Relaxed structures from a DFT study of a free-standing (100) film of 8 cation layers cut from rock salt (Fm-3m) MgO; 2×2 cell, with 5 H2O taken up on each face per 35 Å² cell

They can include metastable forms, forms that only their symmetry keeps from distorting, and reference structures, such as a clean host or a free molecule. Many lattices were held, and may come from another functional. Learned potentials proposed many of the starting structures, and made any amorphous part.

A film (20 H, 32 Mg and 42 O atoms), relaxed in r2SCAN+rVV10:
94
Lattice="5.9211 0 0 0 5.9211 0 0 0 37.5" pbc="T T F"
H 0.008 2.968 7.016
O 0.006 2.966 7.976
H 1.058 1.962 8.646
H 4.874 3.97 8.646
H 4.938 1.922 8.667
H 0.993 4.01 8.667
H 2.56 1.415 8.983
H 3.373 4.516 8.983
H 4.476 0.423 9.087
H 1.456 5.508 9.088
O 1.608 1.345 9.22
O 4.296 1.381 9.222
O 1.636 4.55 9.223
O 4.324 4.587 9.22
H 2.964 2.964 10.342
O 2.965 2.965 11.308
Mg 1.421 1.419 11.374
Mg 4.504 1.43 11.386
O 0.004 2.964 11.427
Mg 1.425 4.499 11.386
Mg 4.508 4.51 11.374
O 0.004 0.004 11.478
O 2.964 0.004 11.457
Mg 0.003 0.003 13.523
Mg 2.964 0.003 13.491
O 1.498 1.501 13.508
O 4.429 1.502 13.509
Mg 0.003 2.963 13.489
O 1.498 4.425 13.509
O 4.43 4.426 13.508
Mg 2.964 2.964 13.579
O 0.002 0.002 15.602
O 2.963 0.002 15.607
Mg 1.481 1.482 15.608
Mg 4.444 1.483 15.609
O 0.002 2.963 15.609
O 2.963 2.963 15.626
Mg 1.481 4.443 15.609
Mg 4.444 4.444 15.608
Mg 0.002 0.003 17.704
Mg 2.963 0.003 17.701
O 1.481 1.481 17.703
O 4.444 1.481 17.702
Mg 0.002 2.963 17.701
Mg 2.963 2.963 17.706
O 1.481 4.444 17.703
O 4.444 4.444 17.703
O 0.001 0.003 19.797
O 2.964 0.003 19.796
Mg 1.482 1.482 19.797
Mg 4.443 1.482 19.794
O 0.001 2.962 19.796
O 2.964 2.962 19.796
Mg 1.482 4.444 19.793
Mg 4.443 4.443 19.798
Mg 0.002 0.004 21.89
Mg 2.963 0.004 21.89
O 1.483 1.483 21.89
O 4.443 1.483 21.897
Mg 0.002 2.962 21.89
Mg 2.963 2.962 21.89
O 1.483 4.443 21.872
O 4.443 4.443 21.892
Mg 1.483 4.444 23.92
Mg 1.483 1.484 24.01
Mg 4.444 1.484 23.975
O 0.021 2.978 23.991
O 2.945 2.979 23.99
Mg 4.444 4.444 24.008
O 0.022 5.91 23.99
O 2.946 5.91 23.991
O 4.445 1.485 26.02
O 4.445 4.445 26.042
Mg 3.03 0.068 26.125
Mg 5.871 0.063 26.113
O 1.484 1.485 26.072
Mg 3.018 2.906 26.113
Mg 5.86 2.901 26.125
O 1.485 4.446 26.191
H 1.484 4.444 27.157
O 3.07 3.118 28.277
O 5.786 3.09 28.279
O 3.107 5.806 28.28
O 5.823 5.778 28.277
H 4.865 0.037 28.412
H 4.028 2.939 28.411
H 5.856 4.041 28.516
H 3.036 4.855 28.517
H 0.443 0.499 28.831
H 2.53 2.476 28.834
H 2.49 0.436 28.853
H 0.482 2.54 28.854
O 1.486 1.488 29.524
H 1.484 1.486 30.484

A film (20 H, 32 Mg and 42 O atoms), relaxed in r2SCAN+rVV10:
94
Lattice="5.9211 0 0 0 5.9211 0 0 0 37.5" pbc="T T F"
H 5.917 2.958 7.008
O 5.915 2.956 7.967
H 1.046 1.952 8.638
H 4.863 3.96 8.638
H 4.927 1.912 8.658
H 0.982 4 8.66
H 2.548 1.406 8.975
H 3.361 4.507 8.976
H 4.464 0.414 9.081
H 1.444 5.499 9.08
O 1.597 1.335 9.212
O 4.285 1.372 9.215
O 1.625 4.541 9.215
O 4.313 4.577 9.213
H 2.958 2.958 10.335
O 2.957 2.958 11.301
Mg 1.413 1.412 11.368
Mg 4.497 1.424 11.379
O 5.918 2.958 11.42
Mg 1.418 4.492 11.379
Mg 4.501 4.503 11.368
O 2.957 5.919 11.449
O 5.918 5.918 11.471
O 1.492 1.496 13.501
O 4.424 1.497 13.502
Mg 5.919 2.959 13.482
O 1.492 4.42 13.502
O 4.424 4.421 13.501
Mg 2.958 5.919 13.483
Mg 5.919 5.919 13.516
Mg 2.958 2.959 13.572
Mg 1.477 1.478 15.602
Mg 4.44 1.479 15.602
O 2.958 2.959 15.62
O 5.919 2.959 15.602
Mg 1.477 4.44 15.602
Mg 4.44 4.44 15.602
O 2.958 5.919 15.6
O 5.919 5.919 15.595
O 1.478 1.478 17.697
O 4.44 1.478 17.696
Mg 2.959 2.959 17.7
Mg 5.919 2.959 17.695
O 1.478 4.441 17.697
O 4.44 4.441 17.697
Mg 2.959 5.92 17.695
Mg 5.919 5.92 17.698
O 2.96 0 19.79
O 5.918 0 19.791
Mg 1.478 1.479 19.792
Mg 4.44 1.479 19.789
O 2.96 2.958 19.79
O 5.918 2.958 19.79
Mg 1.478 4.44 19.787
Mg 4.44 4.44 19.792
Mg 2.96 -0.001 21.884
Mg 5.918 0 21.885
O 1.478 1.479 21.885
O 4.439 1.479 21.894
Mg 2.96 2.958 21.885
Mg 5.918 2.958 21.884
O 1.478 4.439 21.863
O 4.439 4.439 21.885
Mg 1.478 4.439 23.902
Mg 1.478 1.478 24.003
Mg 4.438 1.478 23.975
O 0.017 2.979 23.985
O 2.938 2.978 23.985
Mg 4.438 4.439 24.003
O 0.017 5.9 23.985
O 2.938 5.899 23.985
O 1.477 1.478 26.04
O 4.437 1.478 26.01
O 4.437 4.438 26.04
Mg 3.021 0.049 26.118
Mg 5.866 0.062 26.118
Mg 3.009 2.894 26.118
Mg 5.854 2.906 26.118
O 1.477 4.438 26.263
H 1.477 4.438 27.231
O 3.09 0.136 28.281
O 5.777 0.131 28.281
O 3.095 2.823 28.281
O 5.782 2.817 28.281
H 2.931 1.099 28.424
H 0.019 1.854 28.424
H 4.058 2.982 28.424
H 4.814 5.893 28.424
H 0.46 3.346 28.883
H 2.567 3.422 28.883
H 0.383 5.452 28.884
H 2.491 5.53 28.884
O 1.475 4.437 29.533
H 1.473 4.435 30.492

A film (20 H, 32 Mg and 42 O atoms), relaxed in r2SCAN+rVV10:
94
Lattice="5.9211 0 0 0 5.9211 0 0 0 37.4" pbc="T T F"
H 2.964 2.961 6.979
O 2.962 2.959 7.939
H 1.974 1.915 8.629
H 4.015 1.955 8.609
H 1.911 3.963 8.609
H 3.951 4.003 8.631
H 5.516 1.408 8.946
H 0.409 4.51 8.946
H 1.512 0.417 9.051
H 4.413 5.501 9.051
O 4.565 1.338 9.182
O 1.331 1.375 9.185
O 4.594 4.543 9.186
O 1.36 4.58 9.183
H 0.001 2.96 10.305
Mg 1.54 1.425 11.349
Mg 4.378 1.414 11.337
O 0.001 2.959 11.271
Mg 1.545 4.505 11.337
Mg 4.383 4.494 11.349
O 2.962 2.96 11.39
O 0.001 5.92 11.42
O 2.962 5.92 11.44
O 1.467 1.498 13.472
O 4.456 1.497 13.471
Mg 0.001 2.96 13.541
Mg 2.962 2.96 13.452
O 1.467 4.422 13.471
O 4.456 4.421 13.472
Mg 0.001 5.92 13.455
Mg 2.962 5.92 13.485
Mg 1.482 1.479 15.571
Mg 4.44 1.479 15.57
O 0.001 2.96 15.588
O 2.961 2.96 15.571
Mg 1.482 4.44 15.57
Mg 4.44 4.44 15.571
O 0.001 5.92 15.569
O 2.961 5.92 15.564
Mg 0.001 -0.001 17.663
Mg 2.962 -0.001 17.666
O 1.482 1.478 17.665
O 4.441 1.478 17.664
Mg 0.001 2.96 17.668
Mg 2.962 2.959 17.663
O 1.482 4.441 17.665
O 4.441 4.441 17.665
O 0 0 19.758
O 2.963 0 19.759
Mg 1.482 1.479 19.76
Mg 4.442 1.479 19.757
O 0 2.959 19.758
O 2.963 2.959 19.758
Mg 1.482 4.441 19.755
Mg 4.442 4.44 19.76
O 1.482 4.44 21.838
Mg 0.001 0 21.853
Mg 2.963 0 21.853
O 1.482 1.48 21.854
O 4.442 1.48 21.859
Mg 0.001 2.959 21.853
Mg 2.963 2.959 21.853
O 4.442 4.44 21.854
Mg 4.443 1.48 23.939
Mg 1.482 4.44 23.887
Mg 1.482 1.48 23.971
O 0.015 2.973 23.954
O 2.949 2.974 23.954
Mg 4.443 4.44 23.971
O 0.015 5.907 23.954
O 2.949 5.907 23.954
O 1.482 1.48 26.014
O 4.443 1.48 26.008
O 4.443 4.44 26.014
Mg 3.022 0.065 26.082
Mg 5.858 0.059 26.082
Mg 3.028 2.9 26.082
Mg 5.864 2.895 26.082
O 1.483 4.44 26.119
H 1.482 4.44 27.082
O 0.119 3.106 28.24
O 2.818 3.076 28.24
O 0.149 5.804 28.24
O 2.848 5.775 28.24
H 1.085 0.105 28.434
H 1.882 2.854 28.434
H 5.82 4.042 28.435
H 3.07 4.839 28.433
H 3.459 0.443 28.781
H 5.481 0.494 28.782
H 3.408 2.465 28.781
H 5.431 2.516 28.782
O 4.445 1.48 29.461
H 4.443 1.478 30.421
